Relaxed structures: amorphous SiO2/HfO2 with an oxide layer of 75% Ca and 25% Al

Each slab has the added oxide between SiO2 below and HfO2 above. Learned potentials melted, quenched and relaxed it. DFT then relaxed only its middle, for up to 12 steps.

A slab (Al2Ca6Hf24O105Si24), relaxed in r2SCAN:
161
Lattice="10.5 0 0 0 10.5 0 0 0 29" pbc="T T F"
O 8.038 7.598 5.453
O 1.297 8.131 5.538
O 9.515 9.741 5.475
O 1.598 0.231 5.703
O 1.614 5.299 5.655
O 8.597 4.931 5.838
O 6.602 9.758 5.932
O 2.584 2.646 5.952
Si 0.568 9.525 6.036
Si 8.099 9.102 6.082
O 4.185 0.449 6.413
Si 8.619 6.443 6.417
Si 1.216 6.733 6.379
Si 2.69 1.112 6.535
O 0.085 3.268 6.45
Si 1.607 3.85 6.46
O 10.165 6.702 6.818
Si 9.147 3.828 6.914
O 7.977 2.748 7.08
Si 5.559 10.349 7.071
O 2.138 6.81 7.714
O 8.351 9.051 7.694
O 0.426 9.484 7.662
O 6.371 1.012 7.818
O 7.773 6.522 7.789
O 2.039 4.202 7.979
O 2.243 1.185 8.105
O 9.152 0.88 8.28
Si 7.746 1.691 8.275
O 5.19 9.317 8.303
O 9.245 4.48 8.422
Si 9.56 9.828 8.45
Si 2.451 5.575 8.727
O 4.448 2.93 8.784
O 6.657 4.666 9.049
Si 8.066 5.465 8.97
O 4.051 5.562 8.972
Si 3.179 1.962 9.265
Si 5.058 4.363 9.377
O 7.357 2.017 9.82
Si 4.846 9.782 9.812
O 3.909 0.599 9.95
O 9.757 9.432 10.024
O 1.702 5.793 10.08
O 2.356 2.601 10.452
O 8.585 5.912 10.459
O 4.122 8.522 10.536
O 6.215 10.169 10.673
O 4.835 4.286 10.984
Si 6.809 1.175 11.087
O 9.157 3.46 11.335
O 1.684 9.272 11.295
Si 0.142 9.796 11.336
O 0.254 0.878 11.613
Si 9.222 5.019 11.73
Ca 2.127 4.66 11.783
Si 3.101 8.619 11.774
O 5.682 1.966 11.92
O 8.047 0.805 12.045
Al 9.425 1.95 12.134
Ca 2.55 1.242 12.174
Si 4.952 3.381 12.325
O 0.097 5.409 12.46
O 2.893 7.226 12.589
Ca 7.402 8.817 12.599
O 9.903 9.088 12.628
O 3.727 9.747 12.798
O 3.529 3.061 12.952
O 8.217 5.4 13.014
O 6.183 7.048 12.994
O 5.873 4.284 13.276
Si 6.681 5.658 13.54
O 9.709 2.343 13.782
Si 2.478 7.144 14.177
O 0.915 7.648 14.249
Si 10.346 8.905 14.229
Al 4.458 9.542 14.386
O 6.196 9.453 14.508
Ca 9.877 5.9 14.621
O 2.597 5.696 14.804
O 8.95 8.339 14.869
O 0.571 10.141 14.93
O 3.443 8.178 14.997
O 6.855 5.566 15.19
Hf 8.842 2.365 15.455
O 6.853 2.81 15.514
O 3.93 0.067 15.673
O 8.694 0.344 15.809
O 9.485 4.226 15.977
Si 6.324 4.278 16.049
O 4.709 4.2 16.145
Hf 7.377 9.36 16.091
Ca 4.849 1.764 16.836
Hf 3.107 5.354 16.831
O 10.285 2.031 16.943
Hf 2.894 9.237 16.879
Hf 10.473 10.496 16.937
O 0.982 5.814 17.1
O 0.898 8.654 17.138
O 6.55 0.235 17.412
O 7.184 7.889 17.405
O 2.241 3.638 17.528
Hf 0.191 3.975 17.53
O 6.939 4.3 17.548
O 1.89 0.443 17.553
O 3.071 7.278 17.611
O 9.1 10.074 18.41
O 3.974 9.618 18.504
O 4.118 5.148 18.681
Hf 1.038 7.262 18.713
O 9.631 7.025 18.924
O 4.059 1.998 19.039
O 9.462 3.977 19.022
Hf 7.445 0.274 19.158
Hf 7.818 7.452 19.215
Hf 7.603 3.982 19.343
Hf 2.703 0.462 19.401
Hf 3.02 3.684 19.439
Ca 4.285 7.37 19.519
O 6.96 2.139 19.778
O 1.624 5.593 19.801
O 6.827 5.815 19.842
O 1.603 9.054 19.814
O 1.581 2.163 19.883
O 6.709 9.068 19.877
O 2.817 0.394 21.497
O 8.067 0.393 21.501
O 2.814 3.893 21.499
O 8.067 3.893 21.503
O 2.817 7.393 21.496
O 8.069 7.392 21.502
O 0.288 0.393 21.69
O 5.539 0.393 21.694
O 0.287 3.894 21.694
O 5.537 3.891 21.693
O 0.288 7.394 21.693
O 5.541 7.392 21.693
Hf 1.403 2.144 21.981
Hf 6.654 2.143 21.986
Hf 1.402 5.645 21.98
Hf 6.654 5.641 21.984
Hf 1.404 9.143 21.978
Hf 6.655 9.143 21.983
Hf 4.067 0.391 23.083
Hf 9.32 0.392 23.084
Hf 4.066 3.891 23.084
Hf 9.317 3.892 23.087
Hf 4.067 7.392 23.081
Hf 9.318 7.393 23.086
O 2.772 2.145 23.456
O 5.214 2.142 23.511
O 8.023 2.145 23.461
O 10.465 2.141 23.507
O 2.771 5.647 23.454
O 5.212 5.641 23.506
O 8.021 5.644 23.46
O 10.464 5.643 23.508
O 2.772 9.146 23.453
O 5.214 9.141 23.506
O 8.023 9.146 23.459
O 10.465 9.143 23.506

A slab (Al2Ca6Hf24O105Si24), relaxed in r2SCAN:
161
Lattice="10.5 0 0 0 10.5 0 0 0 29" pbc="T T F"
O 3.55 8.438 5.416
O 6.117 7.909 5.477
O 8.722 7.001 5.648
O 0.806 8.001 5.61
O 2.307 5.9 5.857
Si 2.321 7.546 6.038
O 5.354 0.035 6.075
O 6.654 5.325 6.118
Si 4.986 8.916 6.102
Si 7.18 6.887 6.208
O 6.625 2.439 6.479
Si 10.06 7.42 6.514
O 7.717 10.283 6.944
Si 6.469 0.862 7
O 0.992 3.598 7.051
Si 6.401 3.985 7.061
Si 1.484 5.181 7.105
O 0.138 6.085 7.275
O 4.889 4.062 7.63
O 9.618 8.591 7.566
O 7.299 7.582 7.694
O 2.421 7.739 7.652
O 4.834 8.659 7.708
Si 8.091 9.01 7.931
O 7.447 4.266 8.26
O 2.571 5.163 8.331
Si 1.266 2.675 8.386
O 0.709 1.144 8.498
Si 3.432 8.661 8.503
O 2.777 10.134 8.495
O 6.251 1.048 8.624
O 2.889 2.609 8.577
Si 3.678 4.028 8.697
Si 1.497 0.013 9.407
O 7.857 9.502 9.432
O 0.613 3.65 9.59
Si 7.571 4.999 9.726
Si 7.023 0.306 9.846
O 9.132 5.43 9.767
O 0.837 9.091 9.857
O 3.241 7.996 10.008
O 6.571 6.146 10.099
O 4.199 4.347 10.181
O 1.023 6.38 10.178
Si 0.096 5.045 10.295
O 8.084 1.28 10.6
Si 1.603 7.842 10.647
O 1.992 0.728 10.756
O 7.372 3.813 10.921
O 5.855 10.34 10.864
Ca 4.702 6.449 11.055
Si 7.765 2.455 11.657
O 10.398 4.736 11.89
Ca 4.686 3.535 12.137
Si 2.415 1.167 12.225
O 2.319 2.804 12.216
O 1.682 7.976 12.206
Si 5.585 0.466 12.317
O 4.05 0.944 12.413
O 6.382 1.931 12.416
O 8.915 2.652 12.791
O 5.277 5.545 13.145
Si 9.768 4.044 13.192
O 2.48 5.298 13.155
O 1.576 0.508 13.38
O 6.179 9.947 13.398
Si 2.107 3.775 13.539
O 0.571 3.473 14.043
O 8.83 4.898 14.135
Ca 1.246 7.089 14.182
O 3.478 3.382 14.367
Ca 7.299 6.508 14.436
Hf 4.063 5.515 14.725
O 8.664 8.214 14.719
O 3.913 7.446 14.927
Al 1.213 0.101 15.016
Si 6.047 10.2 15.032
O 4.427 10.459 15.155
O 6.785 1.06 15.437
O 9.98 10.461 15.394
Ca 8.676 2.193 15.49
O 1.856 9.014 15.495
O 2.077 5.314 15.722
Al 3.626 8.986 15.678
Ca 4.321 2.105 15.927
O 5.617 4.781 15.885
O 6.251 8.809 15.85
Si 9.354 8.991 15.916
O 2.006 1.226 16.087
O 10.388 7.874 16.587
O 8.078 3.556 17.317
O 8.492 9.511 17.295
O 0.233 3.228 17.354
O 3.427 9.332 17.427
Hf 1.611 4.82 17.535
O 7.809 6.643 17.533
O 2.911 3.212 17.568
O 5.32 6.792 17.609
Hf 6.513 4.944 17.668
Hf 1.472 8.463 17.716
O 2.442 6.686 17.835
Hf 6.577 8.391 17.831
Hf 1.347 1.636 17.893
O 5.662 2.701 17.874
O 0.625 10.262 17.945
O 5.86 10.464 18.013
Si 6.231 1.392 18.693
O 10.381 5.243 18.743
Hf 9.25 3.422 18.894
Hf 3.978 6.705 19.139
Hf 9.095 6.729 19.125
Hf 9.417 10.085 19.098
O 10.145 1.581 19.198
Hf 4.03 3.21 19.249
O 5.137 4.901 19.203
O 10.423 8.271 19.231
Hf 4.074 10.033 19.232
O 7.689 1.421 19.383
O 2.617 1.372 19.477
O 5.199 8.407 19.467
O 2.615 4.824 19.566
O 7.879 4.944 19.577
O 2.606 8.516 19.635
O 7.86 8.495 19.56
O 5.081 1.403 19.849
O 3.715 3.185 21.245
O 8.964 3.182 21.244
O 3.716 6.674 21.244
O 8.964 6.679 21.243
O 3.718 10.175 21.239
O 8.97 10.177 21.243
O 1.185 3.178 21.434
O 6.435 3.179 21.438
O 1.186 6.677 21.435
O 6.436 6.677 21.44
O 1.19 10.178 21.442
O 6.441 10.176 21.432
Hf 2.302 1.429 21.724
Hf 7.553 1.429 21.72
Hf 2.305 4.928 21.726
Hf 7.554 4.928 21.726
Hf 2.305 8.426 21.722
Hf 7.557 8.427 21.726
Hf 4.967 3.178 22.831
Hf 10.216 3.178 22.829
Hf 4.967 6.676 22.832
Hf 10.218 6.677 22.829
Hf 4.97 10.175 22.824
Hf 10.217 10.176 22.831
O 3.67 1.43 23.195
O 6.112 1.425 23.245
O 8.918 1.431 23.197
O 3.671 4.935 23.204
O 8.922 4.935 23.202
O 3.674 8.428 23.194
O 8.924 8.43 23.201
O 0.861 1.429 23.253
O 0.865 4.925 23.252
O 6.116 4.924 23.256
O 0.867 8.425 23.252
O 6.117 8.429 23.252

A slab (Al2Ca6Hf24O105Si24), relaxed in r2SCAN:
161
Lattice="10.5 0 0 0 10.5 0 0 0 28" pbc="T T F"
O 10.174 3.996 5.027
O 0.719 6.55 5.095
O 10.313 9.225 5.188
O 7.575 3.194 5.329
O 9.475 1.37 5.419
O 2.319 4.42 5.406
O 6.128 1.006 5.505
Si 9.132 2.937 5.736
O 4.923 3.544 5.68
Si 0.816 5 5.66
Si 0.765 8.012 5.799
O 4.152 6.164 5.948
O 2.261 8.677 5.859
Si 6.217 2.586 6.006
Si 10.264 0.127 6.072
O 5.412 8.695 6.082
Si 3.755 4.588 6.179
O 3.888 0.28 6.259
O 1.303 0.606 6.288
Si 5.433 10.312 6.4
Si 2.505 10.096 6.661
Si 4.936 7.294 6.825
O 9.269 3.171 7.34
O 0.504 5.069 7.258
O 6.242 6.45 7.272
O 0.287 7.834 7.343
O 9.679 10.195 7.535
O 6.409 2.52 7.632
O 3.454 4.271 7.742
O 8.171 8.088 7.693
O 6.099 10.469 7.883
Si 9.75 4.507 8.125
O 4.032 7.667 8.129
Si 9.619 8.668 8.093
O 8.523 5.543 8.251
Si 7.463 6.754 8.264
O 2.544 9.824 8.253
Si 6.594 1.3 8.693
Si 3.419 8.796 9.156
O 8.124 1.102 9.277
Si 3.191 4.632 9.338
O 9.639 8.408 9.63
O 10.232 4.356 9.657
O 6.783 6.739 9.739
O 2.251 5.903 9.805
O 4.73 4.788 9.917
O 4.618 9.512 9.945
O 2.299 3.398 9.968
O 5.721 1.337 10.07
O 0.135 1.874 10.122
O 2.447 8.325 10.331
Si 0.743 3.333 10.518
Si 9.185 1.243 10.56
Si 5.823 5.773 10.689
Si 5.295 10.497 10.996
Si 1.936 6.974 11.054
Si 9.779 8.706 11.187
O 9.682 10.311 11.264
O 4.878 6.77 11.525
O 0.372 7.497 11.477
O 8.474 2.199 11.613
O 6.881 4.926 11.569
Ca 9.143 5.684 11.695
O 6.59 9.767 11.656
Ca 6.288 2.68 11.924
O 0.524 3.854 12.023
O 8.546 8.089 12.057
O 4.475 0.738 12.155
O 2.411 6.428 12.446
Si 7.293 8.858 12.84
Si 4.725 7.32 13.066
O 3.975 8.705 13.106
O 4.852 3.625 13.243
O 6.367 7.624 13.351
Ca 9.321 3.008 13.513
Ca 2.683 4.471 13.51
Al 3.731 10.366 13.499
O 2.02 10.236 13.7
O 8.699 5.292 13.887
Ca 6.37 5.232 14.136
O 7.776 9.701 14.083
O 4.355 6.309 14.245
O 7.018 1.974 14.28
O 2.795 2.306 14.381
O 9.882 1.18 14.576
Ca 2.023 8.126 14.745
Hf 4.891 2.39 14.791
O 4.668 0.334 14.944
O 0.164 6.91 14.92
Hf 1.305 1.036 15.024
O 0.174 4.23 15.146
Si 9.766 5.637 15.1
Hf 8.102 0.624 15.46
O 5.667 3.939 15.748
O 1.178 9.876 16.172
O 3.789 8.855 16.373
O 8.995 5.38 16.6
O 1.234 2.22 16.742
O 8.828 2.151 16.809
O 4.059 2.203 16.887
O 8.81 9.565 16.947
Hf 4.748 0.05 17.05
O 6.568 0.998 16.979
Hf 10.251 3.572 17.048
O 3.429 5.743 16.992
O 6.134 6.038 17.406
Hf 4.68 7.443 17.363
Hf 4.784 4.171 17.478
Hf 0.224 9.437 17.801
O 6.011 9.012 17.862
O 0.934 7.554 18.097
O 0.988 4.351 18.318
Hf 2.367 1.942 18.439
Hf 7.616 2.094 18.42
Hf 7.801 5.572 18.363
O 6.413 3.758 18.527
Hf 2.039 6.003 18.509
Al 7.715 9.157 18.501
O 0.933 0.51 18.709
O 3.741 0.473 18.76
O 8.905 3.812 18.811
O 8.409 7.458 18.813
O 3.447 3.772 18.947
O 8.391 0.299 19.01
O 3.67 7.293 18.983
O 2.305 2.13 20.552
O 7.556 2.132 20.556
O 2.296 5.615 20.555
O 7.546 5.616 20.557
O 2.303 9.119 20.554
O 7.555 9.119 20.555
O 4.83 2.125 20.749
O 10.079 2.121 20.747
O 10.079 9.116 20.743
O 4.822 5.624 20.756
O 10.073 5.618 20.751
O 4.825 9.12 20.75
Hf 3.715 0.374 21.038
Hf 8.966 0.368 21.037
Hf 3.709 3.872 21.042
Hf 8.956 3.868 21.042
Hf 3.709 7.371 21.042
Hf 8.961 7.367 21.039
Hf 1.047 2.121 22.134
Hf 6.298 2.124 22.139
Hf 1.042 5.616 22.138
Hf 6.293 5.621 22.142
Hf 1.046 9.116 22.134
Hf 6.296 9.121 22.136
O 2.337 0.373 22.503
O 7.589 0.373 22.503
O 2.333 3.87 22.512
O 7.583 3.872 22.518
O 2.334 7.369 22.509
O 7.586 7.369 22.507
O 5.149 0.372 22.564
O 10.398 0.366 22.562
O 5.142 3.872 22.571
O 10.392 3.868 22.568
O 5.144 7.376 22.572
O 10.394 7.369 22.567

A slab (Al2Ca6Hf24O105Si24), relaxed in r2SCAN:
161
Lattice="10.5 0 0 0 10.5 0 0 0 29" pbc="T T F"
O 3.506 0.895 5.366
O 6.03 0.002 5.493
O 0.724 1.404 5.516
O 8.492 1.073 5.594
O 3.828 8.836 5.805
Si 4.524 10.298 6.029
Si 2.151 1.126 6.249
Si 7.138 0.727 6.439
Si 9.848 1.529 6.373
O 7.426 4.479 6.422
O 1.508 7.546 6.366
O 4.62 3.964 6.478
O 1.972 4.996 6.575
O 9.909 5.659 6.656
O 9.697 3.078 6.78
Si 2.565 8.672 6.849
O 6.497 2.115 7.009
Si 0.924 6.165 7.04
O 1.912 10.171 6.971
O 2.488 2.455 7.145
Si 6.124 3.7 7.081
Si 3.104 3.962 7.145
Si 8.919 4.444 7.128
O 7.571 10.186 7.622
O 4.598 0.019 7.667
O 9.974 0.565 7.687
O 3.237 8.404 8.324
Si 8.942 10.105 8.505
O 6.092 4.233 8.624
O 3.309 4.565 8.611
O 0.801 6.593 8.61
O 8.658 4.427 8.747
O 9.435 8.549 8.739
Si 4.135 9.627 8.952
Si 10.434 7.583 9.513
O 5.486 9.035 9.618
Si 7.299 4.543 9.654
O 8.967 0.313 9.951
Si 3.216 4.23 10.21
O 3.313 10.296 10.188
O 6.985 5.945 10.389
O 0.992 8.383 10.424
O 9.524 6.697 10.482
O 1.712 4.548 10.743
O 3.597 2.75 10.775
O 7.348 3.516 10.86
O 4.267 5.096 11.1
Si 6.065 9.302 11.1
O 6.877 0.143 11.261
Si 8.492 0.363 11.499
O 0.638 2.169 11.528
O 7.153 8.218 11.495
O 3.064 7.205 11.607
Si 0.796 3.69 11.807
Si 7.016 6.669 11.829
Si 1.625 7.892 11.815
Si 3.408 10.054 11.797
O 9.89 4.575 11.925
Si 9.74 6.181 11.973
O 4.799 9.309 12.134
O 8.334 1.771 12.342
O 5.686 2.171 12.253
Si 4.109 2.355 12.287
Si 7.137 2.855 12.308
Si 4.089 6.152 12.309
O 2.105 9.31 12.482
O 9.325 9.999 12.535
O 3.343 0.94 12.581
O 0.532 6.976 12.611
O 5.632 6.533 12.662
O 8.328 6.359 12.758
Ca 0.787 0.693 13.139
O 1.229 3.988 13.368
O 3.779 3.148 13.63
O 7.334 3.757 13.635
O 3.442 5.812 13.744
Ca 9.602 3.86 14.328
Al 2.657 4.302 14.274
Ca 8.102 0.349 14.589
O 9.938 1.744 14.593
O 6.354 1.646 15.259
Al 6.872 3.297 15.357
O 1.986 0.607 15.45
Ca 4.14 1.579 15.864
O 2.497 4.411 15.961
Ca 4.287 6.152 15.968
O 5.672 4.319 16.12
O 9.431 10.019 16.126
Hf 0.297 1.053 16.238
O 8.443 3.579 16.208
O 0.521 2.683 17.524
O 4.302 7.905 17.533
O 0.29 7.967 17.74
O 4.235 0.124 17.763
O 3.901 2.786 17.805
O 7.431 7.997 17.805
O 7.369 0.034 17.907
O 0.415 5.237 17.855
Ca 2.275 9.224 17.858
O 0.439 0.085 18.048
Hf 2.182 4.065 18.047
Hf 9.249 4.104 18.038
O 3.906 5.345 17.975
O 7.428 5.088 18.089
Hf 9.224 9.194 18.066
Hf 5.563 4.137 18.18
Hf 5.76 9.193 18.273
O 5.956 2.495 19.24
O 9.076 2.484 19.208
Hf 3.929 1.349 19.359
Hf 7.493 6.648 19.434
Hf 0.463 6.714 19.353
Hf 7.491 1.207 19.484
Hf 0.528 1.42 19.482
O 2.156 2.61 19.536
Hf 3.923 6.746 19.461
O 2.242 7.772 19.533
O 5.709 7.827 19.745
O 9.18 7.776 19.668
O 2.183 5.256 19.817
O 5.674 0.013 19.919
O 2.286 0.135 19.862
O 9.243 5.247 19.85
O 5.63 5.281 19.89
O 9.201 10.483 19.881
O 0.462 1.177 21.542
O 3.957 1.175 21.547
O 7.461 1.176 21.548
O 0.463 6.426 21.539
O 3.948 6.427 21.539
O 7.453 6.426 21.535
O 0.463 3.9 21.741
O 3.96 3.899 21.739
O 7.464 3.901 21.736
O 0.456 9.151 21.734
O 3.956 9.15 21.74
O 7.457 9.15 21.731
Hf 2.211 5.017 22.027
Hf 5.71 5.016 22.021
Hf 9.214 5.015 22.023
Hf 2.206 10.268 22.027
Hf 5.708 10.267 22.03
Hf 9.208 10.268 22.026
Hf 0.462 2.429 23.131
Hf 3.962 2.43 23.13
Hf 7.463 2.433 23.13
Hf 0.456 7.682 23.124
Hf 3.954 7.678 23.124
Hf 7.455 7.68 23.119
O 2.209 1.137 23.502
O 5.71 1.137 23.503
O 9.215 1.137 23.5
O 5.714 3.58 23.55
O 2.207 6.388 23.501
O 5.703 6.387 23.489
O 9.207 6.389 23.491
O 2.213 3.579 23.557
O 9.211 3.58 23.557
O 2.203 8.83 23.554
O 5.708 8.827 23.552
O 9.204 8.83 23.551

A slab (Al2Ca6Hf24O105Si24), relaxed in r2SCAN:
161
Lattice="10.5 0 0 0 10.5 0 0 0 29" pbc="T T F"
O 4.682 3.587 5.437
O 3.889 1.062 5.521
O 7.399 4.626 5.549
O 5.248 6.187 5.514
O 4.439 8.883 5.611
O 2.062 2.992 5.874
Si 5.783 4.693 5.932
O 0.279 1.008 5.954
O 9.86 3.636 6.125
Si 3.622 2.554 6.16
O 8.658 9.953 6.21
O 9.553 6.292 6.283
Si 5.192 7.603 6.309
Si 4.602 10.347 6.318
Si 0.587 2.57 6.446
Si 8.778 4.847 6.449
O 6.201 0.14 6.486
O 6.732 8.081 6.586
O 0.325 8.695 6.721
Si 10.162 10.208 6.751
Si 7.301 9.563 6.989
Si 10.303 7.266 7.374
O 5.727 4.439 7.525
O 4.367 7.405 7.679
O 3.867 2.398 7.78
O 4.069 10.345 7.864
O 8.222 4.952 7.996
O 1.017 6.368 7.99
O 0.714 2.523 8.061
O 10.142 0.188 8.305
O 9.318 7.638 8.619
O 7.586 9.566 8.591
Si 6.739 4.906 8.682
Si 4.22 1.172 8.806
Si 10.347 1.604 9.072
O 5.969 6.167 9.226
Si 4.479 6.776 9.153
O 8.94 2.352 9.396
O 3.206 5.779 9.448
O 5.68 1.413 9.521
Si 1.585 6.149 9.501
Si 8.416 8.603 9.597
O 3.128 1.128 9.991
O 7.001 4.001 10.003
O 0.676 5.018 10.234
O 4.598 7.936 10.287
O 1.506 7.492 10.396
O 0.469 1.253 10.519
Si 8.207 3.108 10.598
O 7.296 7.98 10.583
O 9.411 9.259 10.665
Si 5.739 1.817 11.111
O 4.448 2.922 11.303
Si 5.859 7.792 11.38
Si 3.486 1.526 11.536
O 7.291 2.082 11.55
O 2.03 9.667 11.574
O 9.222 3.832 11.652
Si 10.394 5.106 11.693
Si 1.016 0.437 11.83
O 9.412 6.392 11.843
Si 2.021 8.06 11.842
O 5.889 6.277 11.894
O 4.866 0.728 11.966
Ca 4.17 5.036 12.251
O 2.148 1.537 12.405
O 3.076 7.069 12.542
Hf 9.515 8.394 12.47
O 5.742 8.83 12.58
O 10.302 0.04 12.812
O 0.955 4.981 12.861
O 0.87 7.899 13.018
Ca 7.485 5.713 13.231
Ca 8.76 1.632 13.618
O 5.713 4.063 13.701
O 8.131 7.987 13.709
Hf 1.945 6.358 14.271
O 7.28 0.26 14.485
O 3.396 4.896 14.494
Hf 6.401 8.931 14.472
Si 4.657 3.904 14.909
O 5.757 6.967 15.119
O 0.158 6.589 15.283
O 8.14 5.47 15.433
O 4.163 2.508 15.543
O 2.737 7.597 15.533
O 4.881 9.395 15.638
O 8.776 2.08 15.703
O 10.415 4.131 15.995
Si 9.672 5.533 16.035
Al 6.541 5.752 16.105
O 5.553 4.309 16.319
Hf 7.584 0.659 16.465
O 7.551 9.073 16.582
Hf 4.435 7.844 16.692
Al 4.786 2.739 17.179
Ca 0.953 7.839 17.229
O 1.458 1.696 17.314
Hf 10.16 2.625 17.315
O 9.474 6.179 17.545
O 5.95 1.382 17.576
O 6.251 6.599 17.593
O 9.171 0.751 17.718
O 2.792 6.588 17.894
Hf 7.949 7.724 18.209
O 2.091 9.51 18.24
O 4.893 8.93 18.406
O 3.97 3.625 18.468
O 8.744 3.565 18.456
O 9.742 8.61 18.526
O 0.811 3.938 18.706
Hf 2.176 0.798 18.85
Hf 2.524 5.063 19.162
Ca 5.91 4.98 19.3
Hf 5.857 10.471 19.341
Hf 9.647 5.034 19.392
O 7.417 9.074 19.484
Hf 9.236 10.281 19.468
Ca 3.119 8.229 19.696
O 4.087 0.826 19.809
O 7.907 6.204 19.761
O 0.495 0.856 19.887
O 7.588 0.974 19.929
O 0.827 6.21 19.9
O 4.105 6.126 19.994
O 2.416 4.871 21.541
O 5.915 4.871 21.54
O 9.41 4.873 21.543
O 2.426 10.121 21.537
O 5.927 10.121 21.542
O 9.421 10.123 21.538
O 5.92 2.149 21.738
O 2.418 2.151 21.731
O 9.418 2.153 21.735
O 2.42 7.4 21.735
O 5.922 7.4 21.737
O 9.421 7.401 21.736
Hf 0.668 1.038 22.017
Hf 4.169 1.037 22.021
Hf 7.67 1.036 22.024
Hf 0.668 6.287 22.024
Hf 4.17 6.287 22.022
Hf 7.669 6.286 22.025
Hf 2.416 3.622 23.124
Hf 5.916 3.624 23.126
Hf 9.416 3.623 23.128
Hf 2.422 8.875 23.123
Hf 5.924 8.874 23.127
Hf 9.423 8.874 23.125
O 0.668 2.475 23.548
O 4.164 2.479 23.547
O 0.661 4.918 23.497
O 4.165 4.921 23.498
O 7.659 4.918 23.501
O 4.171 7.73 23.547
O 0.672 10.17 23.49
O 4.174 10.172 23.498
O 7.675 10.17 23.5
O 7.668 2.476 23.552
O 0.673 7.728 23.551
O 7.673 7.726 23.552

A slab (Al2Ca6Hf24O105Si24), relaxed in r2SCAN:
161
Lattice="10.5 0 0 0 10.5 0 0 0 28" pbc="T T F"
O 6.951 3.549 5.097
O 6.337 0.711 5.167
O 8.089 6.135 5.423
O 4.456 2.57 5.468
O 9.718 8.455 5.48
Si 6.037 2.273 5.609
O 7.079 8.586 5.649
O 1.895 8.942 5.631
O 0.237 0.528 5.774
Si 8.378 7.651 6.015
O 2.039 2.406 6.104
Si 7.242 4.876 6.07
Si 0.393 9.435 6.073
O 4.548 9.423 6.139
Si 6.135 9.835 6.089
O 3.613 6.975 6.159
O 5.799 5.492 6.463
Si 3.227 8.515 6.486
O 9.952 2.892 6.595
Si 0.662 1.818 6.68
Si 3.451 2.865 6.724
O 3.433 4.455 7.006
Si 4.321 5.8 7.029
O 6.229 2.314 7.206
O 8.01 4.345 7.414
O 8.595 7.397 7.603
O 6.647 10.227 7.586
O 0.296 9.447 7.686
Si 8.977 3.139 7.878
O 3.767 2.085 8.141
O 2.76 8.645 8.06
Si 6.831 1.205 8.207
O 0.946 1.65 8.291
O 8.358 1.677 8.309
O 4.397 6.359 8.526
Si 1.286 8.733 8.748
O 0.512 7.299 8.925
Si 9.325 7.338 9.066
O 9.656 3.634 9.262
O 5.741 1.289 9.423
Si 1.452 0.984 9.716
Si 4.301 2.281 9.746
O 4.158 3.949 9.707
Ca 4.574 9.733 9.697
O 8.926 6.005 9.823
Si 4.054 5.541 9.89
O 1.495 9.819 9.89
O 8.843 8.591 9.968
O 3.007 1.238 10.138
O 2.59 6.177 10.227
Si 9.459 4.641 10.553
O 6.222 8.84 10.555
O 0.478 1.414 10.914
O 0.485 4.91 11.143
Si 7.704 8.902 11.132
O 4.969 5.951 11.187
O 4.769 2.21 11.365
Si 1.719 5.82 11.553
O 8.05 10.456 11.601
O 8.509 4.286 11.751
O 2.86 4.95 12.436
O 7.931 7.96 12.449
Si 0.622 1.088 12.501
O 1.358 7.052 12.534
Si 4.455 5.367 12.617
Si 5.365 2.456 12.788
O 1.082 10.093 12.919
Si 8.087 0.795 12.978
O 6.84 1.847 13.042
O 5.443 4.102 13.004
O 1.686 2.173 13.082
O 9.629 1.393 13.169
Ca 7.649 5.418 13.446
Al 1.116 8.453 13.649
O 4.566 6.268 13.913
O 4.291 2.035 13.962
Al 8.329 8.551 14.075
O 7.962 10.302 14.258
Si 2.665 2.182 14.394
O 10.035 8.473 14.358
Ca 2.151 5.796 14.614
O 2.221 7.965 14.986
O 2.595 3.667 15.084
O 7.324 7.598 15.109
O 7.274 4.214 15.219
Ca 10.274 0.096 15.33
O 2.196 0.907 15.253
Ca 5.014 7.961 15.337
Ca 5.076 4.045 15.485
O 3.538 5.855 16.697
O 8.839 2.201 16.878
O 1.059 5.848 16.88
O 6.16 6.025 16.948
O 3.591 9.375 16.905
O 8.82 9.505 16.895
O 6.288 2.336 16.99
O 3.641 2.429 17.029
O 8.773 5.876 16.975
O 6.257 9.383 16.976
O 1.017 9.517 16.999
O 1.086 2.391 17.113
Hf 7.711 4.055 17.132
Hf 7.631 7.582 17.215
Hf 2.272 7.731 17.163
Hf 2.44 0.669 17.323
Hf 2.341 4.09 17.34
Hf 7.576 0.619 17.386
Hf 10.196 2.345 18.538
Hf 4.948 5.922 18.517
Hf 10.211 5.879 18.455
Hf 4.947 9.362 18.528
Hf 10.185 9.395 18.546
Hf 5.002 2.411 18.553
O 3.791 7.611 18.616
O 9.164 4.087 18.657
O 3.838 4.2 18.729
O 9.098 7.661 18.686
O 3.879 0.625 18.772
O 9.036 0.619 18.837
O 6.391 4.154 18.882
O 1.111 7.661 18.878
O 1.124 0.627 18.983
O 6.372 0.632 18.991
O 1.141 4.2 18.979
O 6.365 7.654 18.955
O 5.23 2.401 20.641
O 10.481 2.4 20.634
O 5.23 5.9 20.641
O 10.481 5.901 20.635
O 5.231 9.4 20.64
O 10.482 9.4 20.636
O 2.508 2.396 20.836
O 7.756 2.396 20.836
O 2.508 5.896 20.834
O 7.757 5.897 20.835
O 2.51 9.396 20.832
O 7.759 9.395 20.837
Hf 1.396 0.645 21.12
Hf 6.645 0.645 21.125
Hf 1.396 4.146 21.119
Hf 6.644 4.146 21.125
Hf 1.396 7.646 21.118
Hf 6.645 7.646 21.125
Hf 3.981 2.394 22.226
Hf 9.233 2.395 22.22
Hf 3.98 5.895 22.225
Hf 9.232 5.895 22.221
Hf 3.981 9.394 22.224
Hf 9.233 9.394 22.223
O 0.028 0.649 22.593
O 2.836 0.645 22.647
O 5.277 0.647 22.597
O 8.088 0.645 22.648
O 0.028 4.147 22.591
O 2.836 4.146 22.647
O 5.277 4.147 22.599
O 8.088 4.146 22.647
O 0.029 7.648 22.593
O 2.835 7.645 22.646
O 5.276 7.649 22.599
O 8.088 7.645 22.649
